Relaxed crystal structures

RaBrF (P4/nmm), relaxed in r2SCAN:
{"group": "P4/nmm", "origin": 2, "cell": {"a": 4.674, "c": 7.584}, "sites": [["Ra", "2c", 0.25, 0.25, 0.1916], ["F", "2a", 0.75, 0.25, 0], ["Br", "2c", 0.25, 0.25, 0.6536]]}

RaIF (P4/nmm), relaxed in r2SCAN:
{"group": "P4/nmm", "origin": 2, "cell": {"a": 4.841, "c": 8.043}, "sites": [["Ra", "2c", 0.25, 0.25, 0.1701], ["F", "2a", 0.75, 0.25, 0], ["I", "2c", 0.25, 0.25, 0.655]]}

Ra2IBrF2 (P4mm), relaxed in r2SCAN:
{"group": "P4mm", "cell": {"a": 4.738, "c": 7.977}, "sites": [["Ra", "1a", 0, 0, 0.178], ["Ra", "1b", 0.5, 0.5, 0.8228], ["F", "2c", 0.5, 0, -0.0048], ["I", "1a", 0, 0, 0.637], ["Br", "1b", 0.5, 0.5, 0.3204]]}

Ra2IF3 (P-3m1), relaxed in r2SCAN:
{"group": "P-3m1", "cell": {"a": 4.621, "c": 8.384}, "sites": [["Ra", "2d", "1/3", "2/3", 0.1817], ["F", "2d", "1/3", "2/3", 0.8538], ["F", "1a", 0, 0, 0], ["I", "1b", 0, 0, 0.5]]}

CsRaF3 (R3c), relaxed in r2SCAN:
{"group": "R3c", "cell": {"a": 7.221, "c": 17.592}, "sites": [["Cs", "6a", 0, 0, 0.294], ["Ra", "6a", 0, 0, 0.0268], ["F", "18b", 0.4184, 0.0296, 0.2612]]}

Ra2IBrF2 (P4/nmm), relaxed in r2SCAN:
{"group": "P4/nmm", "origin": 2, "cell": {"a": 4.758, "c": 15.669}, "sites": [["Ra", "2c", 0.25, 0.25, 0.1471], ["Ra", "2c", 0.25, 0.25, 0.6731], ["F", "4f", 0.75, 0.25, 0.2368], ["Br", "2c", 0.25, 0.25, 0.9255], ["I", "2c", 0.25, 0.25, 0.4198]]}

Ra2IBrF2 (P21/m), relaxed in r2SCAN:
{"group": "P2_1/m", "cell": {"a": 9.541, "b": 4.758, "c": 7.81, "beta": 89.61}, "sites": [["Ra", "2e", 0.1306, 0.25, 0.1725], ["Ra", "2e", 0.6165, 0.25, 0.1888], ["F", "2e", 0.3782, 0.25, -0.0032], ["F", "2e", 0.8714, 0.25, 0.0025], ["I", "2e", 0.1281, 0.25, 0.648], ["Br", "2e", 0.624, 0.25, 0.6619]]}
